Relaxed surfaces of RuPb2RhSc4 (P4/mmm)

Miller indices refer to the conventional cell with roughly a = 4.6 Å, c = 7.5 Å. A slab's termination, or an adsorbate's site, needn't be the most stable one. Unless it was free, the lattice is the bulk crystal's, which may come from another functional.

A (001) slab (4 Pb, 2 Rh, 2 Ru and 8 Sc atoms), relaxed in r2SCAN with the first 6 atoms held:
16
Lattice="4.5753 0 0 0 4.5753 0 0 0 28.2264" pbc="T T F"
Pb 0 0 12.948
Pb 2.288 2.288 12.948
Sc 2.288 0 15.279
Sc 0 2.288 15.279
Ru 0 0 16.862
Rh 2.288 2.288 16.862
Sc 2.288 0 7.522
Sc 0 2.288 7.522
Rh 2.288 2.288 8.947
Ru 0 0 8.977
Sc 2.288 0 10.635
Sc 0 2.288 10.635
Sc 2.288 0 18.433
Sc 0 2.288 18.433
Pb 0 0 20.542
Pb 2.288 2.288 21.18

A (112) slab (10 Pb, 5 Rh, 5 Ru and 20 Sc atoms), relaxed in r2SCAN:
40
Lattice="6.4704 0 0 0 10.1564 0 0 0 25.3507" pbc="T T F"
Sc 1.624 0.133 7.311
Sc 4.846 0.133 7.311
Pb 0 3.13 7.265
Pb 3.235 3.124 7.359
Sc 1.621 6.19 8.005
Sc 4.85 6.19 8.005
Rh 0 8.333 8.094
Ru 3.235 8.359 8.124
Pb 3.235 1.146 9.89
Pb 0 1.193 9.879
Sc 1.619 8.504 10.136
Sc 4.852 8.504 10.136
Sc 1.613 3.978 10.349
Sc 4.858 3.978 10.349
Ru 0 6.174 10.364
Rh 3.235 6.172 10.367
Sc 1.62 6.194 12.604
Sc 4.851 6.194 12.604
Sc 1.62 1.753 12.747
Sc 4.851 1.753 12.747
Rh 0 3.973 12.675
Ru 3.235 3.973 12.675
Pb 0 9.051 12.675
Pb 3.235 9.051 12.675
Ru 0 1.772 14.987
Rh 3.235 1.774 14.983
Sc 1.613 3.968 15.002
Sc 4.858 3.968 15.002
Sc 1.619 9.598 15.215
Sc 4.852 9.598 15.215
Pb 0 6.754 15.472
Pb 3.235 6.8 15.46
Ru 3.235 9.744 17.227
Sc 1.621 1.756 17.346
Sc 4.85 1.756 17.346
Rh 0 9.77 17.257
Pb 3.235 4.822 17.991
Sc 1.624 7.814 18.039
Sc 4.846 7.814 18.039
Pb 0 4.817 18.086

A (113) slab (24 Pb, 12 Rh, 12 Ru and 48 Sc atoms), relaxed in r2SCAN:
96
Lattice="6.4704 0 0 0 24.9387 0 0 0 27.0868" pbc="T T F"
Pb 3.235 3.048 7.287
Pb 0 3.32 7.796
Sc 1.65 5.797 8.313
Sc 4.82 5.797 8.313
Sc 1.622 9.85 8.526
Sc 4.848 9.85 8.526
Sc 1.617 18.272 8.562
Sc 4.853 18.272 8.562
Sc 1.61 22.35 8.651
Sc 4.86 22.35 8.651
Pb 3.235 0.276 8.912
Rh 0 7.811 8.932
Ru 3.235 7.849 8.965
Pb 0 12.729 8.984
Pb 3.235 12.69 9.081
Ru 0 20.294 9.072
Rh 3.235 20.294 9.056
Pb 0 0.22 9.178
Sc 1.615 15.322 10.294
Sc 4.855 15.322 10.294
Sc 1.65 2.895 10.354
Sc 4.82 2.895 10.354
Ru 0 5.08 10.605
Rh 3.235 5.068 10.653
Rh 0 17.525 10.683
Ru 3.235 17.547 10.688
Sc 1.62 7.404 10.929
Sc 4.85 7.404 10.929
Sc 1.607 19.938 11.073
Sc 4.864 19.938 11.073
Pb 0 10.194 11.234
Pb 3.235 10.169 11.227
Pb 0 22.671 11.385
Pb 3.235 22.672 11.356
Sc 1.633 0.33 12.185
Sc 4.837 0.33 12.185
Sc 1.613 12.739 12.212
Sc 4.857 12.739 12.212
Ru 0 14.898 12.576
Rh 3.235 14.891 12.58
Rh 0 2.502 12.672
Ru 3.235 2.52 12.695
Sc 1.617 4.736 12.874
Sc 4.853 4.736 12.874
Sc 1.614 17.07 12.895
Sc 4.856 17.07 12.895
Pb 0 7.505 13.483
Pb 3.235 7.495 13.47
Pb 0 19.72 13.617
Pb 3.235 19.709 13.603
Sc 1.621 10.144 14.192
Sc 4.85 10.144 14.192
Sc 1.618 22.478 14.212
Sc 4.852 22.478 14.212
Ru 0 24.694 14.392
Rh 3.235 24.712 14.415
Rh 0 12.323 14.507
Ru 3.235 12.316 14.511
Sc 1.602 1.945 14.902
Sc 4.868 1.945 14.902
Sc 1.622 14.475 14.874
Sc 4.849 14.475 14.874
Pb 0 4.543 15.73
Pb 3.235 4.543 15.702
Pb 0 17.045 15.86
Pb 3.235 17.02 15.853
Sc 1.628 7.276 16.014
Sc 4.842 7.276 16.014
Sc 1.615 19.811 16.157
Sc 4.855 19.811 16.157
Ru 0 9.667 16.399
Rh 3.235 9.689 16.404
Rh 0 22.146 16.434
Ru 3.235 22.134 16.482
Sc 1.585 24.32 16.733
Sc 4.885 24.32 16.733
Sc 1.62 11.892 16.792
Sc 4.851 11.892 16.792
Pb 3.235 2.055 17.909
Rh 0 6.92 18.031
Ru 3.235 6.921 18.015
Pb 0 14.524 18.006
Pb 3.235 14.485 18.103
Ru 0 19.365 18.121
Pb 0 2 18.175
Rh 3.235 19.403 18.155
Sc 1.625 4.864 18.435
Sc 4.845 4.864 18.435
Sc 1.618 8.942 18.524
Sc 4.853 8.942 18.524
Sc 1.613 17.364 18.561
Sc 4.857 17.364 18.561
Sc 1.585 21.417 18.774
Sc 4.885 21.417 18.774
Pb 3.235 23.894 19.291
Pb 0 24.166 19.8

A (114) slab (14 Pb, 7 Rh, 7 Ru and 28 Sc atoms), relaxed in r2SCAN:
56
Lattice="6.4704 0 0 0 15.1245 0 0 0 25.9827" pbc="T T F"
Pb 3.235 12.184 7.722
Sc 1.61 2.491 7.825
Sc 4.86 2.491 7.825
Pb 0 12.315 8.227
Sc 1.61 6.451 8.259
Sc 4.861 6.451 8.259
Rh 3.235 4.401 8.535
Ru 0 4.421 8.555
Pb 3.235 9.244 9.05
Pb 0 9.159 9.241
Sc 1.659 14.61 9.327
Sc 4.811 14.61 9.327
Rh 0 1.566 9.965
Ru 3.235 1.582 9.985
Sc 1.614 3.805 10.526
Sc 4.856 3.805 10.526
Sc 1.642 11.571 10.804
Sc 4.828 11.571 10.804
Pb 0 6.412 10.988
Pb 3.235 6.459 10.997
Ru 0 13.713 11.394
Rh 3.235 13.733 11.456
Sc 1.605 0.736 12.145
Sc 4.865 0.736 12.145
Sc 1.614 8.758 12.334
Sc 4.856 8.758 12.334
Pb 0 3.31 12.991
Pb 3.235 3.31 12.991
Rh 0 10.872 12.991
Ru 3.235 10.872 12.991
Sc 1.614 12.986 13.649
Sc 4.856 12.986 13.649
Sc 1.605 5.884 13.838
Sc 4.865 5.884 13.838
Rh 3.235 8.012 14.527
Ru 0 8.031 14.588
Pb 0 0.208 14.995
Pb 3.235 0.161 14.986
Sc 1.642 10.174 15.179
Sc 4.828 10.174 15.179
Sc 1.614 2.816 15.457
Sc 4.856 2.816 15.457
Ru 3.235 5.038 15.998
Rh 0 5.054 16.017
Sc 1.659 7.134 16.656
Sc 4.811 7.134 16.656
Pb 0 12.585 16.742
Pb 3.235 12.5 16.933
Ru 0 2.199 17.428
Rh 3.235 2.219 17.447
Sc 1.61 0.169 17.723
Sc 4.861 0.169 17.723
Pb 0 9.43 17.756
Sc 1.61 4.13 18.158
Sc 4.86 4.13 18.158
Pb 3.235 9.561 18.261

A (114) slab (20 Pb, 10 Rh, 10 Ru and 40 Sc atoms), relaxed in r2SCAN:
80
Lattice="6.4704 0 0 0 15.1245 0 0 0 31.0064" pbc="T T F"
Pb 3.235 12.065 7.687
Sc 1.612 2.542 7.819
Sc 4.858 2.542 7.819
Pb 0 12.171 8.111
Sc 1.61 6.405 8.418
Sc 4.86 6.405 8.418
Ru 0 4.385 8.725
Rh 3.235 4.375 8.711
Pb 3.235 9.117 9.066
Sc 1.648 14.529 9.122
Sc 4.822 14.529 9.122
Pb 0 9.054 9.274
Rh 0 1.462 9.823
Ru 3.235 1.483 9.855
Sc 1.609 3.659 10.666
Sc 4.861 3.659 10.666
Sc 1.648 11.462 10.665
Sc 4.822 11.462 10.665
Pb 0 6.277 11.187
Pb 3.235 6.304 11.176
Ru 0 13.637 11.185
Rh 3.235 13.64 11.216
Sc 1.603 0.703 11.944
Sc 4.867 0.703 11.944
Sc 1.63 8.698 12.295
Sc 4.84 8.698 12.295
Rh 0 10.839 12.848
Ru 3.235 10.864 12.901
Pb 0 3.343 13.277
Pb 3.235 3.321 13.259
Sc 1.607 13.073 13.382
Sc 4.864 13.073 13.382
Sc 1.617 5.952 14.122
Sc 4.853 5.952 14.122
Ru 0 8.074 14.609
Rh 3.235 8.078 14.618
Pb 3.235 0.54 14.771
Pb 0 0.571 14.806
Sc 1.605 10.253 15.009
Sc 4.865 10.253 15.009
Sc 1.63 3.187 15.998
Sc 4.84 3.187 15.998
Pb 0 12.9 16.236
Pb 3.235 12.869 16.2
Rh 0 5.362 16.388
Ru 3.235 5.366 16.398
Sc 1.618 7.489 16.885
Sc 4.852 7.489 16.885
Sc 1.628 0.367 17.624
Sc 4.842 0.367 17.624
Pb 0 10.119 17.748
Pb 3.235 10.097 17.729
Ru 0 2.576 18.106
Rh 3.235 2.601 18.158
Sc 1.605 4.742 18.711
Sc 4.865 4.742 18.711
Sc 1.632 12.738 19.062
Sc 4.839 12.738 19.062
Pb 0 7.136 19.83
Pb 3.235 7.163 19.819
Rh 0 14.925 19.79
Ru 3.235 14.928 19.821
Sc 1.587 1.978 20.341
Sc 4.884 1.978 20.341
Sc 1.626 9.781 20.341
Sc 4.844 9.781 20.341
Ru 0 11.958 21.151
Rh 3.235 11.978 21.183
Pb 3.235 4.386 21.732
Pb 0 4.324 21.941
Sc 1.587 14.035 21.885
Sc 4.883 14.035 21.885
Rh 0 9.065 22.295
Ru 3.235 9.056 22.281
Sc 1.625 7.035 22.589
Sc 4.845 7.035 22.589
Pb 3.235 1.269 22.896
Sc 1.623 10.899 23.187
Sc 4.847 10.899 23.187
Pb 0 1.375 23.32

A (113) slab (12 Pb, 6 Rh, 6 Ru and 24 Sc atoms), relaxed in r2SCAN with the first 16 atoms held:
48
Lattice="6.4704 0 0 3.2352 12.4693 0 0 0 26.2883" pbc="T T F"
Pb 3.235 9.891 11.512
Pb 6.47 9.891 11.512
Sc 1.618 0.143 12.311
Sc 4.853 0.143 12.311
Ru 3.235 2.397 12.528
Rh 6.47 2.397 12.528
Sc 1.618 4.65 12.745
Sc 4.853 4.65 12.745
Pb 3.235 7.372 13.543
Pb 6.47 7.372 13.543
Sc 4.853 10.095 14.342
Sc 8.088 10.095 14.342
Ru 3.235 12.348 14.559
Rh 6.47 12.348 14.559
Sc 1.618 2.132 14.776
Sc 4.853 2.132 14.776
Pb 3.235 2.999 7.484
Pb 6.47 3.109 7.638
Sc 1.634 5.678 8.216
Sc 4.836 5.678 8.216
Sc 4.847 9.724 8.718
Sc 8.094 9.724 8.718
Rh 6.47 7.655 8.949
Ru 3.235 7.682 8.969
Pb 3.235 0.037 9.157
Pb 6.47 0.006 9.272
Sc 1.626 2.677 10.278
Sc 4.845 2.677 10.278
Rh 3.235 4.845 10.432
Ru 6.47 4.868 10.464
Sc 4.841 7.141 10.919
Sc 8.1 7.141 10.919
Pb 3.235 4.698 15.739
Pb 6.47 4.678 15.739
Sc 4.844 7.441 16.149
Sc 8.096 7.441 16.149
Rh 3.235 9.839 16.57
Ru 6.47 9.812 16.556
Sc 4.853 12.053 16.827
Sc 8.088 12.053 16.827
Pb 3.235 2.198 17.967
Pb 6.47 2.179 18.032
Ru 3.235 7.09 18.146
Rh 6.47 7.097 18.17
Sc 1.624 5.021 18.484
Sc 4.847 5.021 18.484
Sc 4.846 9.119 18.663
Sc 8.095 9.119 18.663

A (001) slab (8 Pb, 4 Rh, 4 Ru and 16 Sc atoms), relaxed in r2SCAN:
32
Lattice="4.5753 0 0 0 9.1505 0 0 0 30.5571" pbc="T T F"
Pb 2.288 6.912 7.472
Pb 0 9.106 7.508
Sc 2.288 0 9.779
Sc 0 2.278 9.77
Sc 2.288 4.595 9.778
Sc 0 6.859 9.784
Ru 0 0.009 11.306
Rh 2.288 2.298 11.254
Ru 0 4.561 11.283
Rh 2.288 6.857 11.31
Sc 0 2.254 12.906
Sc 2.288 4.577 12.905
Sc 0 6.89 12.936
Sc 2.288 9.148 12.94
Pb 0 4.567 15.245
Pb 2.288 2.294 15.275
Pb 2.288 6.869 15.282
Pb 0 9.142 15.312
Sc 0 2.315 17.621
Sc 2.288 4.573 17.617
Sc 2.288 0.002 17.652
Sc 0 6.829 17.651
Rh 2.288 2.282 19.247
Ru 0 4.585 19.251
Rh 2.288 6.873 19.304
Ru 0 9.136 19.274
Sc 2.288 0.02 20.779
Sc 0 2.284 20.773
Sc 2.288 4.575 20.778
Sc 0 6.854 20.788
Pb 0 4.531 23.049
Pb 2.288 2.337 23.085

A (102) slab (16 Pb, 8 Rh, 8 Ru and 32 Sc atoms), relaxed in r2SCAN:
64
Lattice="9.1505 0 0 0 12.0423 0 0 0 26.7972" pbc="T T F"
Pb 2.288 1.54 7.7
Sc 6.863 4.628 8.033
Sc 2.288 4.659 8.052
Rh 6.863 7.163 8.194
Pb 4.654 11.51 8.43
Pb 9.072 11.51 8.43
Sc 0.094 8 8.617
Sc 4.482 8 8.617
Ru 0.028 5.355 9.326
Ru 4.548 5.355 9.326
Sc 4.612 2.611 9.429
Sc 9.114 2.611 9.429
Pb 2.288 9.837 9.878
Pb 6.863 9.659 9.987
Sc 2.288 6.475 10.366
Sc 6.863 6.431 10.502
Rh 2.288 3.478 10.578
Sc 6.863 0.775 10.705
Rh 6.863 3.549 10.671
Sc 2.288 0.779 10.797
Pb 0.026 7.915 11.767
Pb 4.55 7.915 11.767
Sc 0.083 4.531 11.851
Sc 4.493 4.531 11.851
Ru 0.006 1.716 12.082
Ru 4.57 1.716 12.082
Sc 0.007 11.038 12.052
Sc 4.568 11.038 12.052
Sc 6.863 2.572 13.283
Sc 2.288 2.657 13.32
Pb 6.863 5.742 13.414
Pb 2.288 6.049 13.384
Rh 2.288 11.946 13.447
Rh 6.863 11.887 13.351
Sc 6.863 9.135 13.477
Sc 2.288 9.219 13.514
Sc 4.583 0.753 14.745
Sc 9.143 0.753 14.745
Ru 4.581 10.075 14.715
Ru 9.145 10.075 14.715
Sc 4.658 7.26 14.946
Sc 9.068 7.26 14.946
Pb 4.601 3.876 15.03
Pb 9.125 3.876 15.03
Sc 6.863 11.012 16
Rh 2.288 8.243 16.127
Sc 2.288 11.016 16.092
Rh 6.863 8.313 16.22
Sc 2.288 5.36 16.295
Sc 6.863 5.316 16.431
Pb 2.288 2.132 16.81
Pb 6.863 1.954 16.919
Sc 0.037 9.18 17.368
Sc 4.539 9.18 17.368
Ru 4.603 6.436 17.471
Ru 9.123 6.436 17.471
Sc 4.669 3.791 18.181
Sc 9.057 3.791 18.181
Pb 0.079 0.281 18.367
Pb 4.497 0.281 18.367
Rh 2.288 4.628 18.604
Sc 6.863 7.132 18.746
Sc 2.288 7.163 18.764
Pb 6.863 10.251 19.097

A (102) slab (24 Pb, 12 Rh, 12 Ru and 48 Sc atoms), relaxed in r2SCAN:
96
Lattice="9.1505 0 0 0 12.0423 0 0 0 32.7458" pbc="T T F"
Pb 2.288 1.444 7.56
Sc 2.288 4.611 8.01
Sc 6.863 4.592 7.955
Rh 6.863 7.102 8.295
Pb 4.615 11.349 8.415
Pb 9.111 11.349 8.415
Sc 0.115 7.874 8.699
Sc 4.46 7.874 8.699
Sc 4.611 2.513 9.259
Sc 9.115 2.513 9.259
Ru 0.027 5.235 9.304
Ru 4.549 5.235 9.304
Pb 6.863 9.506 10.012
Pb 2.288 9.65 9.977
Rh 2.288 3.325 10.45
Rh 6.863 3.373 10.492
Sc 2.288 6.283 10.464
Sc 2.288 0.627 10.627
Sc 6.863 0.606 10.563
Sc 6.863 6.252 10.563
Sc 0.051 4.35 11.792
Sc 4.524 4.35 11.792
Ru 4.581 1.537 11.87
Ru 9.145 1.537 11.87
Pb 0.022 7.727 11.92
Pb 4.553 7.727 11.92
Sc 4.579 10.849 11.975
Sc 9.146 10.849 11.975
Sc 6.863 2.531 13.08
Sc 2.288 2.56 13.114
Rh 6.863 11.787 13.246
Rh 2.288 11.801 13.281
Pb 6.863 5.821 13.596
Pb 2.288 5.883 13.566
Sc 2.288 9.089 13.6
Sc 6.863 9.056 13.58
Sc 4.58 0.794 14.471
Sc 9.146 0.794 14.471
Ru 4.581 10.075 14.754
Ru 9.144 10.075 14.754
Pb 0.021 4.102 14.986
Pb 4.554 4.102 14.986
Sc 0.002 7.358 15.253
Sc 4.573 7.358 15.253
Sc 2.288 11.174 15.94
Sc 6.863 11.158 15.927
Pb 2.288 2.402 16.389
Pb 6.863 2.436 16.357
Rh 2.288 8.447 16.385
Rh 6.863 8.433 16.361
Sc 2.288 5.723 16.819
Sc 6.863 5.706 16.806
Sc 4.577 9.522 17.493
Sc 9.148 9.522 17.493
Pb 4.597 0.736 17.76
Pb 9.129 0.736 17.76
Ru 0.006 6.805 17.992
Ru 4.569 6.805 17.992
Sc 0.004 4.044 18.275
Sc 4.571 4.044 18.275
Sc 6.863 7.791 19.146
Sc 2.288 7.824 19.166
Pb 6.863 10.997 19.18
Pb 2.288 11.059 19.15
Rh 2.288 5.093 19.5
Rh 6.863 5.08 19.465
Sc 6.863 2.278 19.632
Sc 2.288 2.306 19.666
Sc 0.004 6.031 20.771
Sc 4.571 6.031 20.771
Pb 4.597 9.153 20.825
Pb 9.129 9.153 20.825
Ru 0.005 3.301 20.876
Ru 4.57 3.301 20.876
Sc 4.626 0.488 20.954
Sc 9.099 0.488 20.954
Sc 6.863 4.211 22.119
Sc 2.288 4.232 22.183
Sc 2.288 10.628 22.183
Rh 2.288 1.465 22.254
Rh 6.863 1.513 22.296
Sc 6.863 10.598 22.282
Pb 2.288 7.374 22.734
Pb 6.863 7.231 22.769
Ru 4.602 11.645 23.442
Ru 9.124 11.645 23.442
Sc 0.036 2.325 23.486
Sc 4.539 2.325 23.486
Sc 4.69 9.006 24.047
Sc 9.036 9.006 24.047
Pb 0.039 5.532 24.331
Pb 4.536 5.532 24.331
Rh 2.288 9.778 24.451
Sc 6.863 0.227 24.736
Sc 2.288 0.246 24.791
Pb 6.863 3.394 25.185
